Relaxed structures: P63/mmc Mg(0001) on Pn-3m SiC2N4(100)

15 cells of Mg(0001) on 3 of SiC2N4(100), with [11-20] along [011]; the film is strained by +3.5% and −0.4% in the plane and −0.7% along its normal. The learned potential PET-MAD placed the film on the substrate, for up to three pairs of terminations. DFT then relaxed up to 6 Å on each side of the interface, with the rest of the substrate held and the rest of the film rigid, and the same atoms of each slab alone.

The interface (C36Mg75N72Si18), relaxed in r2SCAN+rVV10:
201
Lattice="6.6394 6.6394 0 -13.2788 6.6394 0 0 0 44.8" pbc="T T F"
N -0.395 0.364 7.192
N -7.034 7.003 7.192
N -0.395 7.003 7.192
C -0.685 1.145 8.013
C -7.324 7.785 8.013
C -0.685 7.785 8.013
N -0.926 2.079 8.893
N -7.565 8.718 8.893
N -0.926 8.718 8.893
Si -2.16 2.368 9.859
Si -8.8 9.007 9.859
Si -2.16 9.007 9.859
N -10.126 8.047 10.098
N -3.487 8.047 10.098
N 3.153 8.047 10.098
N -2.256 3.797 10.725
C -11.179 7.896 10.685
C -4.54 7.896 10.685
C 2.099 7.896 10.685
N -8.896 10.436 10.725
N -2.256 10.436 10.725
C -8.163 4.765 10.869
C -1.523 4.765 10.869
C -8.163 11.404 10.869
N -7.532 5.757 11.05
N -0.893 5.757 11.05
N 5.746 5.757 11.05
N 1.054 1.085 11.236
N -5.585 7.724 11.236
N 1.054 7.724 11.236
Si -13.227 6.684 12.121
Si -6.588 6.684 12.121
Si 0.052 6.684 12.121
N -0.966 0.966 13.051
N -5.673 5.673 13.051
N 0.966 5.674 13.051
N -7.605 7.605 13.051
N -0.966 7.605 13.051
N -5.673 12.313 13.051
C -1.66 1.66 13.745
C -4.98 4.98 13.745
C 1.66 4.98 13.745
C -8.299 8.299 13.745
C -1.66 8.299 13.745
C -4.98 11.619 13.745
N -2.354 2.354 14.439
N -4.286 4.286 14.439
N 2.354 4.286 14.439
N -8.993 8.993 14.439
N -2.354 8.993 14.439
N -4.286 10.925 14.439
Si -3.32 3.32 15.405
Si 3.32 3.32 15.405
Si -3.32 9.959 15.405
N -4.286 2.354 16.371
N 2.354 2.354 16.371
N -2.354 4.286 16.371
N 4.286 4.286 16.371
N -4.286 8.993 16.371
N -2.354 10.925 16.371
C 1.66 1.66 17.065
C -8.299 4.98 17.065
C -1.66 4.98 17.065
C 4.98 4.98 17.065
C -4.98 8.299 17.065
C 1.66 8.299 17.065
N 0.966 0.966 17.759
N -7.605 5.673 17.759
N -0.966 5.673 17.759
N 5.674 5.674 17.759
N -5.673 7.605 17.759
N 0.966 7.605 17.759
Si 0 0 18.725
Si -6.639 6.639 18.725
Si 0 6.639 18.725
N -0.966 0.966 19.691
N -5.673 5.673 19.691
N 0.966 5.674 19.691
N -7.605 7.605 19.691
N -0.966 7.605 19.691
N -5.673 12.313 19.691
C -1.66 1.66 20.385
C -4.98 4.98 20.385
C 1.66 4.98 20.385
C -8.299 8.299 20.385
C -1.66 8.299 20.385
C -4.98 11.619 20.385
N -2.354 2.354 21.078
N -4.286 4.286 21.078
N 2.354 4.286 21.078
N -8.993 8.993 21.078
N -2.354 8.993 21.078
N -4.286 10.925 21.078
Si -3.378 3.265 22.031
Si 3.357 3.356 22.033
Si -3.344 9.928 22.044
N -4.318 8.88 22.935
N -4.382 2.323 22.983
N 4.271 4.356 23.025
N -10.879 8.991 23.014
N -2.411 4.192 23.079
N -2.382 10.845 23.079
C 5.044 5.239 23.307
C 1.373 8.196 23.278
C -8.64 5.31 23.389
C -5.393 8.656 23.435
N 5.791 6.142 23.628
N 0.476 7.447 23.594
N -8.259 6.41 23.721
C -1.891 4.946 23.836
C -11.451 8.315 23.805
N -6.452 8.435 23.987
N -5.133 11.595 24.396
N -5.68 5.844 24.515
N 1.301 5.042 24.591
N -1.405 5.69 24.691
N -12.026 7.702 24.706
Si -7.027 7.001 24.792
Si 0.205 6.401 24.949
Si -6.302 12.838 24.899
C -4.719 10.827 25.24
C 1.851 4.272 25.346
C -4.86 5.423 25.295
N 2.345 3.532 26.204
N -4.085 5.046 26.186
N -4.367 10.117 26.181
Mg -2.113 5.608 26.775
Mg -11.494 8.182 26.817
Mg -8.192 7.232 27.244
Mg -3.038 8.788 27.201
Mg 0.106 7.795 27.274
Mg -6.109 9.471 27.31
Mg -1.295 2.468 27.449
Mg -4.31 3.309 27.392
Mg -9.179 10.397 27.368
Mg -7.103 12.679 27.421
Mg -7.417 4.164 27.52
Mg 3.201 6.979 27.461
Mg -3.796 11.774 27.518
Mg 0.937 4.634 27.64
Mg -5.121 6.426 27.638
Mg -1.783 7.348 29.756
Mg 0.091 1.233 29.856
Mg -0.915 4.303 29.921
Mg 4.462 5.617 29.926
Mg -10.136 7.011 29.854
Mg -4.798 8.287 29.938
Mg -7.899 9.129 29.886
Mg -5.695 11.362 29.942
Mg -3.033 2.071 30.009
Mg 2.296 3.386 30.023
Mg -3.928 5.106 30.04
Mg -7.048 6.021 29.957
Mg 1.377 6.507 29.955
Mg 0.504 9.544 29.956
Mg -2.605 10.431 29.978
Mg -1.24 2.474 32.504
Mg -4.338 3.359 32.504
Mg -7.437 4.245 32.504
Mg 0.973 4.687 32.504
Mg -2.125 5.572 32.504
Mg -5.223 6.458 32.504
Mg 3.186 6.9 32.504
Mg -8.322 7.343 32.504
Mg 0.088 7.785 32.504
Mg -11.42 8.228 32.504
Mg -3.01 8.671 32.504
Mg -6.109 9.556 32.504
Mg -9.207 10.441 32.504
Mg -3.896 11.769 32.504
Mg -6.994 12.654 32.504
Mg 0.056 1.174 35.08
Mg -3.042 2.06 35.08
Mg 2.269 3.387 35.08
Mg -0.829 4.273 35.08
Mg -3.928 5.158 35.08
Mg 4.482 5.601 35.08
Mg -7.026 6.043 35.08
Mg 1.384 6.486 35.08
Mg -10.124 6.928 35.08
Mg -1.715 7.371 35.08
Mg -4.813 8.256 35.08
Mg -7.911 9.142 35.08
Mg 0.499 9.584 35.08
Mg -2.6 10.47 35.08
Mg -5.698 11.355 35.08
Mg -1.241 2.475 37.675
Mg -4.339 3.36 37.675
Mg -7.438 4.245 37.675
Mg 0.972 4.688 37.675
Mg -2.126 5.573 37.675
Mg -5.224 6.458 37.675
Mg 3.185 6.901 37.675
Mg -8.323 7.343 37.675
Mg 0.087 7.786 37.675
Mg -11.421 8.229 37.675
Mg -3.011 8.671 37.675
Mg -6.11 9.557 37.675
Mg -9.208 10.442 37.675
Mg -3.897 11.77 37.675
Mg -6.995 12.655 37.675

The strained slab of P63/mmc Mg(0001) alone (Mg75), relaxed in r2SCAN+rVV10:
75
Lattice="6.6394 6.6394 0 -13.2788 6.6394 0 0 0 24" pbc="T T F"
Mg -1.224 2.454 6.835
Mg -4.324 3.337 6.837
Mg -7.422 4.225 6.834
Mg 0.991 4.665 6.839
Mg -2.107 5.55 6.836
Mg -5.208 6.434 6.831
Mg 3.204 6.879 6.833
Mg -8.308 7.321 6.833
Mg 0.105 7.766 6.836
Mg -11.405 8.208 6.834
Mg -2.993 8.649 6.838
Mg -6.093 9.534 6.835
Mg -9.192 10.423 6.831
Mg -3.88 11.749 6.832
Mg -6.978 12.633 6.834
Mg 0.069 1.159 9.426
Mg -3.032 2.045 9.428
Mg 2.285 3.372 9.428
Mg -0.815 4.255 9.428
Mg -3.915 5.145 9.427
Mg 4.493 5.586 9.425
Mg -7.016 6.027 9.426
Mg 1.395 6.472 9.427
Mg -10.114 6.91 9.427
Mg -1.7 7.355 9.429
Mg -4.805 8.238 9.428
Mg -7.906 9.129 9.426
Mg 0.508 9.572 9.428
Mg -2.592 10.455 9.426
Mg -5.687 11.338 9.427
Mg -1.223 2.448 11.998
Mg -4.321 3.333 11.998
Mg -7.42 4.219 11.998
Mg 0.99 4.661 11.998
Mg -2.108 5.547 11.998
Mg -5.207 6.432 11.998
Mg 3.203 6.875 11.998
Mg -8.305 7.317 11.998
Mg 0.105 7.76 11.998
Mg -11.403 8.202 11.998
Mg -2.993 8.645 11.998
Mg -6.092 9.53 11.998
Mg -9.19 10.415 11.998
Mg -3.879 11.743 11.998
Mg -6.977 12.629 11.998
Mg 0.073 1.149 14.575
Mg -3.025 2.034 14.575
Mg 2.286 3.362 14.575
Mg -0.812 4.247 14.575
Mg -3.911 5.132 14.575
Mg 4.499 5.575 14.575
Mg -7.009 6.018 14.575
Mg 1.401 6.46 14.575
Mg -10.107 6.903 14.575
Mg -1.697 7.345 14.575
Mg -4.796 8.231 14.575
Mg -7.894 9.116 14.575
Mg 0.516 9.559 14.575
Mg -2.583 10.444 14.575
Mg -5.681 11.329 14.575
Mg -1.224 2.449 17.169
Mg -4.322 3.334 17.169
Mg -7.421 4.219 17.169
Mg 0.989 4.662 17.169
Mg -2.109 5.547 17.169
Mg -5.207 6.433 17.169
Mg 3.202 6.875 17.169
Mg -8.306 7.318 17.169
Mg 0.104 7.76 17.169
Mg -11.404 8.203 17.169
Mg -2.994 8.646 17.169
Mg -6.093 9.531 17.169
Mg -9.191 10.416 17.169
Mg -3.88 11.744 17.169
Mg -6.978 12.629 17.169
